Relaxed structures from a DFT study of the etch step (*Si)GeH2(OH) + HF(g) → *SiH + GeH2F(OH)(g) (HF breaking the last Ge-Si back bond) on Si(111), with one H on each top Si atom

They can include metastable forms and reference structures, such as a clean host or a free molecule. Learned potentials proposed many of the starting structures, and made any amorphous part.

A slab (1 Ge, 20 H, 1 O and 54 Si atoms), relaxed in r2SCAN+rVV10 with the first 27 atoms held:
76
Lattice="11.531 0 0 -5.7655 9.9861 0 0 0 25" pbc="T T F"
H 1.922 1.11 6
H 5.765 1.11 6
H 9.609 1.11 6
H 0 4.438 6
H 3.844 4.438 6
H 7.687 4.438 6
H -1.922 7.767 6
H 1.922 7.767 6
H 5.766 7.767 6
Si 1.922 1.11 7.496
Si 5.765 1.11 7.496
Si 9.609 1.11 7.496
Si 0 4.438 7.496
Si 3.844 4.438 7.496
Si 7.687 4.438 7.496
Si -1.922 7.767 7.496
Si 1.922 7.767 7.496
Si 5.766 7.767 7.496
Si 0 0 8.28
Si 3.844 0 8.28
Si 7.687 0 8.28
Si -1.922 3.329 8.28
Si 1.922 3.329 8.28
Si 5.766 3.329 8.28
Si -3.844 6.657 8.28
Si 0 6.657 8.28
Si 3.844 6.657 8.28
Si -0.001 0.001 10.63
Si 3.843 0.001 10.628
Si 7.688 0.003 10.631
Si -1.923 3.329 10.63
Si 1.923 3.326 10.631
Si 5.766 3.33 10.631
Si -3.842 6.658 10.629
Si -0.001 6.66 10.625
Si 3.846 6.659 10.63
Si 0 2.221 11.417
Si 3.845 2.218 11.42
Si 7.687 2.22 11.426
Si -1.92 5.548 11.413
Si 1.921 5.55 11.407
Si 5.769 5.548 11.418
Si -3.844 8.877 11.417
Si 0.001 8.877 11.41
Si 3.845 8.878 11.418
Si -0.001 2.22 13.771
Si 3.846 2.215 13.777
Si 7.683 2.222 13.78
Si -1.927 5.549 13.762
Si 5.771 5.55 13.773
Si 1.915 5.554 13.756
Si -3.842 8.878 13.769
Si -0.001 8.882 13.759
Si 3.845 8.879 13.772
Si 1.921 1.111 14.535
Si 5.768 1.104 14.546
Si 9.608 1.112 14.535
Si -0.003 4.441 14.525
Si 3.837 4.444 14.512
Si 7.691 4.441 14.545
Si -1.918 7.767 14.525
Si 1.919 7.771 14.525
Si 5.768 7.77 14.534
H 1.917 1.105 16.032
H 5.768 1.071 16.038
H 9.611 1.11 16.032
H -0.004 4.449 16.022
H 7.713 4.457 16.038
H -1.916 7.768 16.022
H 1.911 7.763 16.021
H 5.771 7.777 16.029
Ge 3.805 4.476 16.884
O 5.268 3.534 17.334
H 2.574 3.79 17.495
H 3.926 5.884 17.483
H 5.439 3.566 18.279

A slab (1 Ge, 20 H, 1 O and 54 Si atoms), relaxed in r2SCAN+rVV10 with the first 27 atoms held:
76
Lattice="11.531 0 0 -5.7655 9.9861 0 0 0 25" pbc="T T F"
H 1.922 1.11 6
H 5.765 1.11 6
H 9.609 1.11 6
H 0 4.438 6
H 3.844 4.438 6
H 7.687 4.438 6
H -1.922 7.767 6
H 1.922 7.767 6
H 5.766 7.767 6
Si 1.922 1.11 7.496
Si 5.765 1.11 7.496
Si 9.609 1.11 7.496
Si 0 4.438 7.496
Si 3.844 4.438 7.496
Si 7.687 4.438 7.496
Si -1.922 7.767 7.496
Si 1.922 7.767 7.496
Si 5.766 7.767 7.496
Si 0 0 8.28
Si 3.844 0 8.28
Si 7.687 0 8.28
Si -1.922 3.329 8.28
Si 1.922 3.329 8.28
Si 5.766 3.329 8.28
Si -3.844 6.657 8.28
Si 0 6.657 8.28
Si 3.844 6.657 8.28
Si -0.001 0 10.629
Si 3.843 0.002 10.63
Si 7.687 0.001 10.63
Si -1.923 3.33 10.629
Si 1.923 3.328 10.63
Si 5.765 3.329 10.63
Si -3.841 6.657 10.629
Si -0.001 6.659 10.628
Si 3.845 6.659 10.629
Si 0 2.221 11.412
Si 3.844 2.219 11.424
Si 7.687 2.219 11.419
Si -1.92 5.548 11.42
Si 1.921 5.55 11.411
Si 5.768 5.548 11.414
Si -3.844 8.876 11.416
Si 0.001 8.877 11.416
Si 3.845 8.877 11.417
Si -0.004 2.222 13.763
Si 3.851 2.221 13.782
Si 7.686 2.219 13.769
Si -1.923 5.548 13.773
Si 1.925 5.55 13.761
Si 5.768 5.546 13.764
Si -3.841 8.871 13.769
Si 0.002 8.881 13.768
Si 3.845 8.878 13.769
Si 1.918 1.109 14.518
Si 5.772 1.107 14.548
Si 9.61 1.111 14.533
Si 0.005 4.439 14.53
Si 3.843 4.445 14.536
Si 7.687 4.437 14.536
Si -1.916 7.768 14.534
Si 1.923 7.767 14.53
Si 5.766 7.765 14.532
H 1.885 1.094 16.019
H 5.785 1.1 16.041
H 9.616 1.113 16.028
H 0.009 4.431 16.026
H 7.687 4.435 16.032
H -1.918 7.772 16.03
H 1.925 7.764 16.026
H 5.762 7.763 16.028
Ge 3.832 4.427 16.935
H 3.066 2.248 17.212
O 3.826 2.742 17.535
H 5.113 4.996 17.537
H 2.608 5.167 17.494

A slab (1 Ge, 20 H, 1 O and 54 Si atoms), relaxed in r2SCAN+rVV10 with the first 27 atoms held:
76
Lattice="11.531 0 0 -5.7655 9.9861 0 0 0 25" pbc="T T F"
H 1.922 1.11 6
H 5.765 1.11 6
H 9.609 1.11 6
H 0 4.438 6
H 3.844 4.438 6
H 7.687 4.438 6
H -1.922 7.767 6
H 1.922 7.767 6
H 5.766 7.767 6
Si 1.922 1.11 7.496
Si 5.765 1.11 7.496
Si 9.609 1.11 7.496
Si 0 4.438 7.496
Si 3.844 4.438 7.496
Si 7.687 4.438 7.496
Si -1.922 7.767 7.496
Si 1.922 7.767 7.496
Si 5.766 7.767 7.496
Si 0 0 8.28
Si 3.844 0 8.28
Si 7.687 0 8.28
Si -1.922 3.329 8.28
Si 1.922 3.329 8.28
Si 5.766 3.329 8.28
Si -3.844 6.657 8.28
Si 0 6.657 8.28
Si 3.844 6.657 8.28
Si 0.002 0.002 10.629
Si 7.687 0.001 10.629
Si -1.921 3.329 10.629
Si 1.922 3.33 10.631
Si 5.765 3.329 10.629
Si -3.843 6.658 10.629
Si 0.001 6.656 10.631
Si 3.843 6.657 10.631
Si -1.923 9.984 10.628
Si 0.001 2.22 11.417
Si 3.844 2.216 11.412
Si 7.688 2.22 11.415
Si -1.921 5.548 11.418
Si 1.922 5.548 11.424
Si 5.767 5.549 11.416
Si -3.844 8.876 11.418
Si 0 8.876 11.414
Si 3.845 8.878 11.411
Si 0.002 2.222 13.768
Si 3.842 2.218 13.761
Si 7.688 2.221 13.766
Si -1.919 5.546 13.77
Si 1.922 5.542 13.781
Si 5.762 5.546 13.767
Si -3.844 8.875 13.771
Si -0.006 8.879 13.766
Si 3.849 8.883 13.761
Si 1.922 1.109 14.533
Si 5.766 1.112 14.527
Si 9.611 1.113 14.53
Si -0.002 4.436 14.545
Si 3.848 4.431 14.538
Si 7.687 4.439 14.533
Si -1.922 7.764 14.533
Si 1.925 7.775 14.514
Si 5.763 7.765 14.531
H 1.925 1.11 16.029
H 5.767 1.112 16.022
H 9.611 1.112 16.025
H -0.014 4.429 16.038
H 7.686 4.434 16.029
H -1.918 7.768 16.028
H 1.935 7.811 16.015
H 5.754 7.772 16.027
Ge 3.843 4.435 16.938
H 2.398 6.252 17.15
H 3.598 3.051 17.531
H 5.153 5.015 17.494
O 2.458 5.381 17.557

A slab (1 Ge, 20 H, 1 O and 54 Si atoms), relaxed in r2SCAN+rVV10 with the first 27 atoms held:
76
Lattice="11.531 0 0 -5.7655 9.9861 0 0 0 27.5" pbc="T T F"
H 1.922 1.11 6
H 5.765 1.11 6
H 9.609 1.11 6
H 0 4.438 6
H 3.844 4.438 6
H 7.687 4.438 6
H -1.922 7.767 6
H 1.922 7.767 6
H 5.766 7.767 6
Si 1.922 1.11 7.496
Si 5.765 1.11 7.496
Si 9.609 1.11 7.496
Si 0 4.438 7.496
Si 3.844 4.438 7.496
Si 7.687 4.438 7.496
Si -1.922 7.767 7.496
Si 1.922 7.767 7.496
Si 5.766 7.767 7.496
Si 0 0 8.28
Si 3.844 0 8.28
Si 7.687 0 8.28
Si -1.922 3.329 8.28
Si 1.922 3.329 8.28
Si 5.766 3.329 8.28
Si -3.844 6.657 8.28
Si 0 6.657 8.28
Si 3.844 6.657 8.28
Si 0 -0.001 10.629
Si 3.844 0.001 10.63
Si 7.687 0 10.629
Si -1.923 3.329 10.629
Si 1.924 3.328 10.63
Si 5.765 3.328 10.631
Si -3.842 6.657 10.629
Si -0.001 6.658 10.628
Si 3.844 6.657 10.629
Si 0 2.219 11.412
Si 3.844 2.218 11.425
Si 7.688 2.218 11.417
Si -1.921 5.547 11.418
Si 1.92 5.549 11.412
Si 5.768 5.548 11.414
Si -3.843 8.876 11.415
Si 0.001 8.876 11.416
Si 3.844 8.876 11.415
Si -0.004 2.22 13.762
Si 3.852 2.22 13.781
Si 7.686 2.216 13.768
Si -1.922 5.547 13.77
Si 1.924 5.548 13.761
Si 5.767 5.545 13.764
Si -3.841 8.87 13.768
Si 0.002 8.878 13.767
Si 3.844 8.876 13.767
Si 1.919 1.108 14.516
Si 5.773 1.105 14.545
Si 9.61 1.108 14.53
Si 0.004 4.437 14.528
Si 3.844 4.444 14.536
Si 7.688 4.434 14.532
Si -1.917 7.766 14.533
Si 1.923 7.765 14.528
Si 5.765 7.763 14.529
H 1.886 1.094 16.017
H 5.785 1.097 16.037
H 9.615 1.11 16.025
H 0.008 4.428 16.025
H 7.689 4.433 16.028
H -1.919 7.768 16.028
H 1.927 7.764 16.024
H 5.762 7.762 16.025
Ge 3.834 4.433 16.935
H 3.08 2.25 17.215
O 3.836 2.749 17.541
H 5.113 5.011 17.534
H 2.609 5.171 17.494

A slab (1 F, 1 Ge, 21 H, 1 O and 54 Si atoms), relaxed in r2SCAN+rVV10 with the first 27 atoms held:
78
Lattice="11.531 0 0 -5.7655 9.9861 0 0 0 27.5" pbc="T T F"
H 1.922 1.11 6
H 5.765 1.11 6
H 9.609 1.11 6
H 0 4.438 6
H 3.844 4.438 6
H 7.687 4.438 6
H -1.922 7.767 6
H 1.922 7.767 6
H 5.766 7.767 6
Si 1.922 1.11 7.496
Si 5.765 1.11 7.496
Si 9.609 1.11 7.496
Si 0 4.438 7.496
Si 3.844 4.438 7.496
Si 7.687 4.438 7.496
Si -1.922 7.767 7.496
Si 1.922 7.767 7.496
Si 5.766 7.767 7.496
Si 0 0 8.28
Si 3.844 0 8.28
Si 7.687 0 8.28
Si -1.922 3.329 8.28
Si 1.922 3.329 8.28
Si 5.766 3.329 8.28
Si -3.844 6.657 8.28
Si 0 6.657 8.28
Si 3.844 6.657 8.28
Si 0 0 10.63
Si 3.844 -0.001 10.629
Si 7.689 0.004 10.631
Si 1.921 3.327 10.629
Si 5.77 3.328 10.631
Si 9.606 3.326 10.632
Si -3.843 6.659 10.629
Si -0.002 6.654 10.623
Si 3.845 6.659 10.629
Si 0 2.218 11.42
Si 3.846 2.22 11.413
Si 7.687 2.219 11.438
Si -1.921 5.546 11.412
Si 1.921 5.548 11.407
Si 5.767 5.548 11.414
Si -3.843 8.878 11.419
Si 0.003 8.871 11.403
Si 3.844 8.877 11.418
Si 0 8.867 13.747
Si -0.007 2.219 13.774
Si 3.851 2.213 13.766
Si 7.686 2.223 13.798
Si -1.926 5.546 13.76
Si 1.917 5.547 13.756
Si 5.776 5.55 13.765
Si -3.84 8.873 13.773
Si 3.844 8.881 13.77
Si 1.924 1.112 14.525
Si 5.767 1.087 14.529
Si -0.004 4.439 14.528
Si 3.846 4.442 14.512
Si -1.915 7.762 14.526
Si 1.923 7.765 14.523
Si 5.765 7.768 14.532
Si 9.608 1.108 14.552
Si 7.691 4.445 14.552
H 5.742 1.014 16.017
H 1.942 1.123 16.027
H 9.622 1.1 16.045
H -0.008 4.443 16.023
H 7.7 4.486 16.042
H -1.905 7.767 16.021
H 1.917 7.758 16.02
H 5.766 7.767 16.027
Ge 3.768 4.483 16.904
H 3.877 2.144 17.241
H 2.351 4.678 17.45
H 5.923 2.706 17.644
F 6.88 2.658 17.622
O 4.357 2.903 17.59
H 4.737 5.464 17.555

A slab (1 F, 1 Ge, 21 H, 1 O and 54 Si atoms), relaxed in r2SCAN+rVV10 with the first 27 atoms held:
78
Lattice="11.531 0 0 -5.7655 9.9861 0 0 0 27.5" pbc="T T F"
H 1.922 1.11 6
H 5.765 1.11 6
H 9.609 1.11 6
H 0 4.438 6
H 3.844 4.438 6
H 7.687 4.438 6
H -1.922 7.767 6
H 1.922 7.767 6
H 5.766 7.767 6
Si 1.922 1.11 7.496
Si 5.765 1.11 7.496
Si 9.609 1.11 7.496
Si 0 4.438 7.496
Si 3.844 4.438 7.496
Si 7.687 4.438 7.496
Si -1.922 7.767 7.496
Si 1.922 7.767 7.496
Si 5.766 7.767 7.496
Si 0 0 8.28
Si 3.844 0 8.28
Si 7.687 0 8.28
Si -1.922 3.329 8.28
Si 1.922 3.329 8.28
Si 5.766 3.329 8.28
Si -3.844 6.657 8.28
Si 0 6.657 8.28
Si 3.844 6.657 8.28
Si -0.001 0.001 10.63
Si 7.688 0.003 10.632
Si 1.919 3.329 10.63
Si 5.769 3.326 10.631
Si 9.606 3.326 10.632
Si -3.84 6.657 10.626
Si 0.002 6.655 10.628
Si 3.842 6.658 10.629
Si -1.921 9.983 10.627
Si -0.001 2.219 11.421
Si 3.843 2.217 11.406
Si 7.687 2.218 11.437
Si -1.919 5.546 11.412
Si 1.923 5.546 11.421
Si 5.767 5.549 11.404
Si -3.844 8.875 11.412
Si 0.003 8.873 11.412
Si 3.844 8.876 11.418
Si -0.008 2.221 13.773
Si 3.848 2.215 13.754
Si 7.688 2.218 13.798
Si -1.915 5.547 13.76
Si 1.919 5.547 13.775
Si 5.776 5.551 13.751
Si -3.84 8.868 13.762
Si 0.001 8.87 13.761
Si 3.843 8.88 13.77
Si 1.921 1.105 14.509
Si 5.759 1.099 14.532
Si -0.001 4.437 14.545
Si 3.855 4.438 14.509
Si 7.694 4.448 14.531
Si -1.918 7.762 14.527
Si 1.924 7.768 14.536
Si 5.765 7.766 14.526
Si 9.613 1.105 14.554
H 1.93 1.078 16.01
H 5.713 1.07 16.024
H 9.632 1.093 16.045
H -0.013 4.443 16.037
H 7.695 4.499 16.023
H -1.919 7.763 16.022
H 1.919 7.772 16.03
H 5.772 7.757 16.021
Ge 3.913 4.381 16.893
H 2.345 2.683 17.141
H 5.179 3.628 17.379
F 7.506 2.311 17.596
H 6.7 2.774 17.58
O 2.482 3.543 17.55
H 3.885 5.739 17.586

A slab (1 F, 1 Ge, 21 H, 1 O and 54 Si atoms), relaxed in r2SCAN+rVV10 with the first 27 atoms held:
78
Lattice="11.531 0 0 -5.7655 9.9861 0 0 0 27.5" pbc="T T F"
H 1.922 1.11 6
H 5.765 1.11 6
H 9.609 1.11 6
H 0 4.438 6
H 3.844 4.438 6
H 7.687 4.438 6
H -1.922 7.767 6
H 1.922 7.767 6
H 5.766 7.767 6
Si 1.922 1.11 7.496
Si 5.765 1.11 7.496
Si 9.609 1.11 7.496
Si 0 4.438 7.496
Si 3.844 4.438 7.496
Si 7.687 4.438 7.496
Si -1.922 7.767 7.496
Si 1.922 7.767 7.496
Si 5.766 7.767 7.496
Si 0 0 8.28
Si 3.844 0 8.28
Si 7.687 0 8.28
Si -1.922 3.329 8.28
Si 1.922 3.329 8.28
Si 5.766 3.329 8.28
Si -3.844 6.657 8.28
Si 0 6.657 8.28
Si 3.844 6.657 8.28
Si 3.842 0.001 10.628
Si 7.69 0 10.631
Si -1.92 3.326 10.63
Si 1.923 3.325 10.63
Si 5.764 3.326 10.63
Si -3.843 6.657 10.626
Si -0.001 6.658 10.628
Si 3.845 6.659 10.631
Si 5.764 9.985 10.632
Si 0.002 2.218 11.421
Si 3.844 2.217 11.424
Si 7.688 2.219 11.416
Si -1.922 5.547 11.411
Si 1.922 5.546 11.408
Si 5.768 5.547 11.41
Si -3.843 8.875 11.413
Si -0.001 8.878 11.41
Si 3.844 8.876 11.43
Si 0.006 2.21 13.773
Si 3.841 2.218 13.778
Si 7.691 2.218 13.766
Si 1.931 5.536 13.758
Si -1.924 5.55 13.761
Si 5.771 5.551 13.757
Si -3.843 8.879 13.761
Si -0.01 8.883 13.76
Si 3.856 8.882 13.79
Si 1.925 1.102 14.55
Si 5.77 1.113 14.535
Si 9.61 1.119 14.546
Si -0.001 4.437 14.514
Si 3.857 4.441 14.534
Si 7.689 4.437 14.527
Si -1.924 7.767 14.528
Si 1.915 7.763 14.494
Si 5.779 7.761 14.54
H 1.917 1.075 16.04
H 5.778 1.098 16.03
H 9.608 1.14 16.038
H 7.691 4.442 16.023
H -0.017 4.457 16.014
H 1.853 7.729 16.001
H 5.799 7.746 16.033
H -1.919 7.766 16.023
Ge 3.812 4.461 16.923
H 3.031 8.388 17.019
H 1.581 3.855 17.185
O 2.42 3.483 17.477
H 5.008 3.75 17.547
H 3.693 5.889 17.474
F 3.696 8.795 17.524

A slab (1 F, 1 Ge, 21 H, 1 O and 54 Si atoms), relaxed in r2SCAN+rVV10 with the first 27 atoms held:
78
Lattice="11.531 0 0 -5.7655 9.9861 0 0 0 27.5" pbc="T T F"
H 1.922 1.11 6
H 5.765 1.11 6
H 9.609 1.11 6
H 0 4.438 6
H 3.844 4.438 6
H 7.687 4.438 6
H -1.922 7.767 6
H 1.922 7.767 6
H 5.766 7.767 6
Si 1.922 1.11 7.496
Si 5.765 1.11 7.496
Si 9.609 1.11 7.496
Si 0 4.438 7.496
Si 3.844 4.438 7.496
Si 7.687 4.438 7.496
Si -1.922 7.767 7.496
Si 1.922 7.767 7.496
Si 5.766 7.767 7.496
Si 0 0 8.28
Si 3.844 0 8.28
Si 7.687 0 8.28
Si -1.922 3.329 8.28
Si 1.922 3.329 8.28
Si 5.766 3.329 8.28
Si -3.844 6.657 8.28
Si 0 6.657 8.28
Si 3.844 6.657 8.28
Si 3.847 0.007 10.625
Si 7.689 -0.001 10.63
Si 11.528 -0.001 10.629
Si 1.925 3.328 10.631
Si 5.764 3.327 10.633
Si 9.608 3.328 10.628
Si 0 6.656 10.627
Si 3.843 6.656 10.632
Si 7.688 6.654 10.629
Si 0 2.22 11.411
Si 3.844 2.22 11.433
Si 7.688 2.218 11.418
Si -1.92 5.546 11.416
Si 1.921 5.547 11.418
Si 5.766 5.546 11.42
Si -3.838 8.878 11.396
Si -0.001 8.876 11.405
Si 3.844 8.873 11.426
Si -3.823 8.882 13.741
Si 0 8.882 13.749
Si -0.005 2.221 13.76
Si 3.856 2.229 13.793
Si 7.686 2.214 13.769
Si -1.922 5.546 13.768
Si 1.924 5.548 13.769
Si 5.762 5.532 13.776
Si 3.831 8.875 13.784
Si 1.919 1.111 14.512
Si 5.774 1.101 14.546
Si 9.611 1.112 14.536
Si 0.002 4.437 14.53
Si 7.692 4.432 14.537
Si -1.913 7.767 14.522
Si 1.902 7.764 14.536
Si 5.785 7.77 14.48
Si 3.836 4.448 14.572
H 1.868 1.069 16.011
H 5.802 1.073 16.036
H 9.619 1.117 16.031
H 0 4.426 16.026
H 7.696 4.431 16.032
H -1.924 7.778 16.017
H 1.86 7.772 16.025
H 5.893 7.8 15.986
Ge 3.825 4.317 16.979
H 4.676 7.661 16.989
H 3.103 2.116 17.237
O 3.921 2.584 17.43
F 3.932 7.434 17.504
H 2.554 4.914 17.584
H 5.09 4.887 17.604

A slab (1 Ge, 20 H, 1 O and 54 Si atoms), relaxed in r2SCAN+rVV10 with the first 27 atoms held:
76
Lattice="11.531 0 0 -5.7655 9.9861 0 0 0 27.5" pbc="T T F"
H 1.922 1.11 6
H 5.765 1.11 6
H 9.609 1.11 6
H 0 4.438 6
H 3.844 4.438 6
H 7.687 4.438 6
H -1.922 7.767 6
H 1.922 7.767 6
H 5.766 7.767 6
Si 1.922 1.11 7.496
Si 5.765 1.11 7.496
Si 9.609 1.11 7.496
Si 0 4.438 7.496
Si 3.844 4.438 7.496
Si 7.687 4.438 7.496
Si -1.922 7.767 7.496
Si 1.922 7.767 7.496
Si 5.766 7.767 7.496
Si 0 0 8.28
Si 3.844 0 8.28
Si 7.687 0 8.28
Si -1.922 3.329 8.28
Si 1.922 3.329 8.28
Si 5.766 3.329 8.28
Si -3.844 6.657 8.28
Si 0 6.657 8.28
Si 3.844 6.657 8.28
Si 0 0 10.63
Si 7.689 0.001 10.63
Si -1.922 3.328 10.63
Si 1.922 3.328 10.63
Si 5.767 3.329 10.631
Si -3.844 6.657 10.629
Si 0 6.657 10.626
Si 3.846 6.656 10.63
Si -1.922 9.985 10.628
Si 0.001 2.218 11.419
Si 3.845 2.217 11.414
Si 7.688 2.219 11.421
Si -1.921 5.548 11.413
Si 1.921 5.548 11.411
Si 5.768 5.548 11.421
Si -3.843 8.875 11.415
Si 0.001 8.875 11.411
Si 3.845 8.875 11.418
Si 0 2.219 13.771
Si 3.84 2.223 13.766
Si 7.692 2.224 13.776
Si -1.924 5.546 13.762
Si 1.918 5.547 13.761
Si 5.768 5.545 13.774
Si -3.843 8.874 13.766
Si -0.001 8.87 13.76
Si 3.846 8.875 13.77
Si 1.922 1.106 14.53
Si 5.766 1.105 14.515
Si 9.61 1.107 14.535
Si -0.002 4.439 14.529
Si 3.839 4.443 14.53
Si 7.692 4.441 14.546
Si -1.921 7.763 14.527
Si 1.923 7.766 14.527
Si 5.767 7.765 14.534
H 1.925 1.101 16.026
H 5.764 1.069 16.015
H 9.612 1.106 16.031
H -0.003 4.444 16.024
H 7.714 4.449 16.038
H -1.917 7.764 16.023
H 1.916 7.764 16.023
H 5.772 7.773 16.029
Ge 3.849 4.413 16.918
H 5.401 2.704 17.192
O 5.351 3.62 17.485
H 2.634 3.664 17.483
H 3.941 5.805 17.533

A molecule (1 F, 1 Ge, 3 H and 1 O atoms), relaxed in r2SCAN+rVV10:
6
pbc="F F F"
Ge -0.235 0.176 -0.326
H 0.122 1.331 -1.237
H -1.653 0.1 0.221
O 0.974 0.178 0.952
H 0.814 -0.495 1.619
F -0.021 -1.291 -1.229
